Relaxed structures: amorphous Al48Y31Si21 oxide

A learned potential made each cell by melting and quenching, and DFT then relaxed it at 0 K.

A cell of the glass, with its volume free (Al18O61Si8Y12), relaxed in r2SCAN+rVV10:
99
Lattice="10.6669 0 0 0 10.6669 0 0 0 10.6669" pbc="T T T"
O 1.024 0.891 0.077
O 3.111 4.646 0.448
O 0.04 4.601 0.55
O 5.481 5.665 0.506
O 5.163 10.025 0.569
O 3.416 1.753 1.004
O 5.805 2.921 1.006
Al 3.532 6.366 0.968
Al 4.087 3.367 1.214
O 7.294 7.934 1.244
Y 7.537 5.807 1.345
O 7.611 1.237 1.435
O 1.797 6.928 1.385
O 10.35 8.877 1.374
Al 1.799 1.235 1.621
O 2.526 10.128 1.608
Y 8.328 9.715 1.804
Si 6.574 2.173 2.242
O 1.455 2.863 2.27
Al 0.17 4.199 2.294
Al 1.086 9.343 2.29
O 9.387 5.275 2.649
O 3.98 6.89 2.608
Y 4.533 10.196 2.653
O 0.729 0.418 2.902
O 4.047 3.868 2.886
O 7.177 3.4 3.164
Al 2.181 6.728 3.174
O 1.378 5.091 3.34
O 5.667 1.382 3.371
O 9.903 2.634 3.381
O 6.455 9.336 3.375
Al 2.428 3.673 3.509
O 7.147 6.18 3.519
O 1.422 8.322 3.648
O 8.98 0.083 3.684
Si 10.268 1.056 3.894
Si 8.7 6.018 3.966
Al 8.519 3.223 4.295
Y 5.431 7.426 4.293
O 9.279 7.434 4.354
O 3.861 9.233 4.588
Y 5.192 3.385 4.765
O 2.784 6.724 4.944
O 2.828 2.939 5.015
Y 7.141 10.574 5.008
O 8.848 4.776 5.073
Al 2.362 8.505 5.155
O 0.071 1.14 5.444
O 7.988 2.011 5.41
O 5.1 5.438 5.462
O 6.38 8.53 6.144
Al 3.602 5.755 6.202
Y 9.49 7.967 6.392
O 1.195 8.963 6.413
O 0.178 6.143 6.526
O 8.816 10.178 6.525
Al 9.264 1.532 6.62
O 5.175 2.698 6.742
O 5.622 0.178 6.832
Y 1.65 2.5 6.807
O 10.125 3.161 6.768
Al 9.616 4.872 6.813
O 2.48 4.671 7.119
O 8.408 6.169 7.21
O 3.118 7.09 7.317
Al 1.559 6.152 7.48
Si 5.911 9.337 7.454
Si 4.81 1.436 7.612
O 3.201 1.145 7.801
Al 0.845 9.646 7.981
O 8.284 1.302 8.115
O 0.253 0.675 8.278
O 4.626 9.035 8.396
Al 8.676 10.165 8.375
O 10.013 8.806 8.485
O 7.102 9.359 8.601
O 9.741 4.759 8.727
Al 3.248 7.972 8.806
O 4.416 4.565 8.91
Al 8.132 5.784 8.89
O 6.374 6.489 8.877
O 5.332 1.377 9.157
O 1.388 3.44 9.154
O 1.67 6.183 9.223
O 2.038 9.187 9.17
Al 2.704 4.645 9.36
O 7.131 4.292 9.608
Si 5.707 5.192 9.601
Si 10.389 0.986 9.841
Si 10.601 3.875 9.782
Y 7.294 2.002 9.919
O 9.745 2.489 10.042
Y 3.506 0.187 10.073
O 9.095 0.02 10.151
O 8.785 6.529 10.335
O 3.9 7.426 10.292
Y 5.966 8.251 10.302
Y 0.148 7.264 10.605

A cell of the glass, with its volume free (Al18O61Si8Y12), relaxed in r2SCAN+rVV10:
99
Lattice="10.8901 0 0 0 10.8901 0 0 0 10.8901" pbc="T T T"
Al 3.821 3.977 0.01
O 8.437 10.371 0.129
Al 4.357 1.226 0.373
O 5.397 2.883 0.432
O 10.097 4.491 0.465
Y 8.243 6.032 0.491
O 2.982 2.45 0.669
O 3.174 10.829 0.754
Al 0.873 4.706 0.893
O 0.492 1.248 0.96
O 7.145 7.89 0.985
O 3.401 8.219 1.077
O 8.152 2.177 1.213
O 4.137 5.24 1.156
Si 0.233 7.727 1.434
O 1.306 6.389 1.566
Al 3.159 6.633 1.598
O 5.469 0.702 1.717
Si 1.768 1.89 1.674
Al 6.422 2.186 1.745
O 9.651 7.195 1.736
Y 9.598 0.484 1.902
O 1.152 3.451 2.157
O 0.545 9.057 2.344
O 7.452 5.228 2.36
Y 3.913 10.21 2.789
O 2.302 1.159 3.024
Y 5.31 5.026 3.126
Y 7.734 8.327 3.088
O 5.84 2.943 3.198
O 3.771 6.581 3.204
O 8.742 10.148 3.457
O 10.008 1.848 3.673
Al 0.094 3.293 3.666
O 5.814 9.21 3.746
O 10.17 4.868 3.791
Al 8.399 5.076 3.835
Si 0.758 8.955 4
O 2.384 8.691 4.107
O 10.807 7.668 4.428
O 7.949 6.654 4.518
Al 2.979 7.087 4.63
O 4.255 0.326 4.771
O 0.362 10.292 4.787
O 1.303 3.243 4.906
O 7.708 3.934 5.006
Al 0.066 6.034 5.001
O 4.306 4.44 5.073
O 1.82 5.822 5.064
Y 5.294 2.289 5.191
Al 5.702 10.231 5.156
Y 9.178 0.429 5.337
Y 1.758 1.088 5.323
O 6.869 0.579 5.61
Al 2.591 4.186 5.659
O 4.332 7.031 5.748
Al 8.413 6.727 6.226
O 3.293 2.478 6.326
O 9.905 5.873 6.346
O 10.605 1.508 6.591
Si 7.59 4.08 6.619
O 8.312 8.4 6.67
O 5.249 9.37 6.65
O 2.716 8.65 6.831
O 6.138 3.377 7.048
O 7.223 5.641 7.017
Si 4.261 8.102 6.955
Y 4.804 5.306 7.325
O 2.605 4.775 7.391
O 2.15 0.314 7.479
O 8.674 3.341 7.509
Al 10.171 2.537 7.927
Si 2.132 9.675 7.961
O 9.149 10.377 8.149
Si 8.528 8.888 8.18
O 4.681 7.277 8.252
Y 2.755 2.317 8.368
O 0.691 9.111 8.393
O 0.706 3.371 8.483
Y 5.476 10.458 8.575
Al 1.462 4.939 8.734
O 0.759 6.468 8.89
O 7.153 8.932 9.043
O 7.035 0.935 9.086
O 9.411 7.803 9.067
O 3.244 9.534 9.127
O 4.369 4.031 9.198
Y 6.324 2.926 9.276
Si 0.145 7.867 9.264
O 4.396 1.297 9.436
Al 8.634 0.447 9.529
O 9.543 1.965 9.607
O 7.761 4.225 10.235
O 2.056 4.609 10.444
O 5.391 9.753 10.634
O 0.436 8.249 10.811
Al 7.05 9.24 10.815
Al 3.669 9.402 10.79
Al 9.029 3.165 10.863

A cell of the glass, with its volume free (Al18O61Si8Y12), relaxed in r2SCAN+rVV10:
99
Lattice="11.0064 0 0 0 11.0064 0 0 0 11.0064" pbc="T T T"
O 7.531 1.645 0.104
Y 4.6 7.254 0.42
O 10.755 0.3 0.578
O 2.423 10.205 0.642
O 0.911 4.391 0.727
Al 8.503 7.919 0.72
O 6.856 7.188 0.786
Si 3.778 2.225 0.87
Si 2.034 5.513 1.008
O 4.479 0.702 1.138
Y 8.641 0.108 1.17
O 1.315 6.931 1.255
O 2.3 2.243 1.501
O 4.824 3.183 1.622
O 9.264 6.573 1.635
O 4.641 9.134 1.672
Si 3.634 10.398 1.691
O 8.317 8.955 2.23
Y 0.927 0.505 2.315
Al 1.246 3.685 2.316
Al 10.898 6.685 2.269
O 2.624 4.913 2.466
Y 7.357 5.573 2.479
O 5.038 6.255 2.462
O 6.887 0.069 2.99
O 2.897 10.71 3.107
Al 5.383 3.094 3.24
O 0.135 5.189 3.221
O 10.75 8.181 3.19
Y 6.179 8.756 3.197
O 9.911 10.707 3.16
O 0.621 2.448 3.31
O 7.075 3.478 3.318
Si 9.489 9.127 3.394
Al 3.842 5.615 3.614
O 7.055 7.053 4.063
O 5.067 1.675 4.302
Si 6.15 0.41 4.381
O 4.419 4.076 4.364
O 9.514 2.309 4.738
O 8.676 5.028 4.725
O 3.251 6.774 4.738
Al 8.119 3.355 4.76
Al 10.431 5.164 4.797
O 5.323 10.071 4.794
O 8.778 9.098 4.862
Al 0.529 2.383 5.072
Y 2.721 0.021 5.314
O 0.571 0.549 5.283
Y 9.449 0.243 5.427
O 2.325 2.386 5.523
O 7.188 0.67 5.605
Al 4.041 2.743 5.638
O 10.328 6.689 5.68
O 0.237 4.036 5.871
Y 8.049 7.105 5.888
O 7.052 3.141 6.175
Al 3.005 7.577 6.221
O 3.281 9.275 6.406
O 4.066 1.008 6.751
O 1.43 7.476 7.088
O 9.065 1.611 7.224
Al 7.327 1.656 7.191
O 4.466 3.498 7.171
O 6.528 5.639 7.213
Si 10.864 7.086 7.151
O 6.345 8.128 7.215
Y 5.203 10.097 7.256
Al 6.098 3.956 7.407
O 4.007 6.793 7.535
Al 0.57 4.183 7.618
O 9.702 8.13 7.647
Si 5.598 6.837 7.857
O 0.442 2.424 7.972
O 10.902 5.762 8.121
O 6.705 0.375 8.174
Y 2.763 2.206 8.337
O 2.134 4.357 8.334
Si 10.037 1.778 8.517
O 6.79 2.954 8.729
O 10.15 0.261 8.989
Y 2.178 6.451 9.058
O 1.892 0.114 9.259
Al 9.585 8.537 9.408
O 4.559 10.357 9.38
O 9.472 2.906 9.516
O 5.809 6.611 9.47
O 0.224 8.868 9.845
Al 2.966 9.875 9.922
Y 5.761 1.032 9.978
O 8.747 7.079 10.003
O 3.2 8.146 9.954
Al 0.361 10.619 10.046
Al 7.9 3.123 10.197
O 3.921 2.331 10.25
Al 7.308 6.179 10.324
O 8.656 9.427 10.73
O 3.194 5.631 10.912
O 7.473 4.608 10.998

A cell of the glass, with its volume free (Al18O61Si8Y12), relaxed in r2SCAN+rVV10:
99
Lattice="10.6635 0 0 0 10.6635 0 0 0 10.6635" pbc="T T T"
O 2.987 5.447 0.174
O 4.959 8.517 0.233
Si 9.598 5.136 0.298
O 7.812 9.048 0.479
Al 1.265 8.493 0.642
Y 6.865 7.117 0.834
Y 6.296 1.146 0.881
O 3.016 2.67 0.92
O 0.311 4.447 0.861
O 9.951 1.662 1.3
O 9.014 6.219 1.357
O 2.325 9.74 1.427
Y 1.476 1.216 1.634
Y 4.541 4.478 1.583
Al 4.011 9.191 1.559
O 1.088 7.221 1.912
O 3.715 7.445 1.95
O 5.927 2.866 2.204
Al 8.27 9.328 2.158
O 5.018 10.442 2.297
O 7.988 0.374 2.383
Al 0.944 4.501 2.509
Si 9.197 1.437 2.728
O 6.127 5.889 2.713
Al 9.918 6.979 2.748
O 9.749 8.675 2.689
Si 2.456 6.857 2.771
O 7.014 8.26 2.823
O 2.561 5.213 2.856
O 1.053 2.932 3.141
O 8.464 2.731 3.343
O 0.023 5.596 3.594
O 3.637 1.562 3.688
Al 6.766 2.839 3.721
Si 4.778 0.387 3.807
O 10.353 0.977 3.761
Si 6.793 6.939 3.779
O 8.353 6.506 4.168
O 2.565 7.401 4.283
O 6.117 1.186 4.38
Al 0.241 2.482 4.697
O 4.267 9.802 4.721
O 5.862 7.346 5.022
O 6.564 3.873 5.094
Al 9.447 5.613 5.227
Al 4.125 7.486 5.244
Al 3.194 2.227 5.257
O 10.002 3.931 5.384
O 3.965 5.671 5.525
O 1.762 3.186 5.629
Y 1.812 5.414 5.572
O 0.006 6.891 5.781
O 2.441 0.79 5.938
O 10.28 9.581 5.868
Al 5.234 4.555 6.033
O 10.21 1.679 6.243
O 4.46 2.947 6.245
Al 3.486 10.133 6.368
Si 9.612 0.207 6.607
Y 6.408 1.559 6.588
Si 10.49 8.206 6.708
O 3.437 8.343 6.67
O 8.037 0.099 6.772
O 8.932 5.303 7.013
Al 9.409 3.521 7.053
O 4.908 0.192 7.196
O 5.879 5.326 7.499
Y 1.587 1.724 7.741
O 1.979 5.882 7.7
O 9.186 7.972 7.677
O 7.915 2.876 7.791
O 1.001 8.418 7.798
Al 2.552 7.513 8.106
O 10.185 0.113 8.187
O 0.015 3.3 8.335
Al 5.986 6.934 8.263
O 6.427 8.629 8.348
O 2.512 10.328 8.254
Al 9.02 6.378 8.363
O 4.275 7.18 8.717
O 2.985 2.881 8.952
Y 4.553 9.642 8.976
Y 8.25 9.552 9.108
Al 0.939 9.98 9.082
Y 6.729 4.206 9.215
O 7.497 6.41 9.244
Y 1.603 4.686 9.466
O 10.169 5.886 9.608
Y 9.567 1.962 9.841
O 7.661 0.902 9.876
O 1.034 1.027 9.979
O 2.388 7.923 9.993
Si 3.81 2.271 10.212
O 4.345 0.72 10.329
O 5.278 3.018 10.309
O 0.004 9.163 10.334
O 8.541 3.987 10.524
Al 3.937 6.908 10.49
O 5.442 5.766 10.652

A cell of the glass, with its volume free (Al18O61Si8Y12), relaxed in r2SCAN+rVV10:
99
Lattice="10.6786 0 0 0 10.6786 0 0 0 10.6786" pbc="T T T"
O 6.132 8.462 0.047
O 1.257 0.817 0.278
O 4.618 1.139 0.479
O 8.366 10 0.532
Y 6.868 0.962 0.622
Al 7.779 8.357 0.637
Y 10.622 9.815 0.653
O 10.654 3.326 1.13
Y 4.389 3.582 1.063
O 6.547 3.315 1.212
Y 1.995 6.753 1.302
Al 0.943 1.938 1.662
O 2.586 2.582 1.901
O 8.332 4.978 1.879
O 8.679 7.596 1.914
Al 4.271 0.703 2.136
O 3.738 5.361 2.171
O 10.278 0.752 2.316
O 1.093 8.453 2.364
O 7.814 1.636 2.514
O 3.69 7.77 2.467
O 5.766 10.509 2.504
Al 7.641 3.498 2.646
Si 9.087 6.211 2.621
O 2.822 10.634 2.73
O 0.06 6.089 2.804
Si 4.459 6.468 3.12
O 6.051 6.708 3.086
O 4.544 2.175 3.226
Si 9.213 1.527 3.313
Al 3.162 9.092 3.468
O 0.945 2.195 3.662
Al 2.746 2.376 3.721
O 9.229 3.152 3.683
Al 0.66 7.791 4.025
O 6.763 3.67 4.212
O 8.562 6.148 4.192
Al 5.951 10.029 4.179
Y 0.405 4.302 4.277
Al 7.068 7.099 4.442
Y 0.873 0.089 4.534
O 7.292 8.89 4.548
O 10.09 8.875 4.465
Al 5.639 2.397 4.57
O 4.492 9.243 4.624
O 9.169 0.637 4.672
O 2.53 3.906 4.722
O 4.05 6.198 4.656
O 2.011 8.823 4.772
O 2.847 1.116 5.136
O 6.127 0.825 5.2
Al 8.764 9.651 5.161
O 0.809 6.485 5.3
Al 3.822 4.771 5.58
O 4.645 3.168 5.823
Y 8.034 4.187 6.004
O 6.716 6.363 6.002
O 10.175 3.834 6.261
Al 3.377 2.07 6.485
Y 3.475 9.54 6.617
O 0.705 10.522 6.705
Si 1.008 6.553 6.915
O 8.814 9.662 6.925
O 5.746 9.609 7.045
Al 6.018 0.703 7.062
O 7.262 2.25 7.072
O 4.506 5.357 7.155
O 1.674 5.092 7.329
Si 6.007 5.968 7.413
O 4.326 1.023 7.498
O 2.1 2.502 7.538
Al 0.702 3.537 7.513
O 2.129 7.623 7.491
Si 10.131 10.418 7.699
O 10.327 6.752 7.763
O 9.531 1.249 8.012
O 7.114 4.93 8.008
Si 8.048 1.74 8.425
O 5.754 7.233 8.397
Y 7.24 8.957 8.444
O 6.995 0.484 8.751
O 2.894 9.776 8.843
Y 3.235 5.056 9.012
O 0.209 3.399 9.141
O 10.311 9.635 9.076
Al 2.168 8.263 9.168
Y 2.933 1.207 9.539
Al 10.028 6.983 9.471
O 3.759 3.225 9.719
O 7.975 2.609 9.766
O 8.405 7.533 9.83
O 3.367 7.236 10.05
Al 5.142 7.184 10.113
O 0.809 7.75 10.244
Y 7.506 4.688 10.341
O 9.786 5.411 10.303
O 5.368 5.468 10.394
Si 0.241 4.225 10.504
O 1.673 5.02 10.633
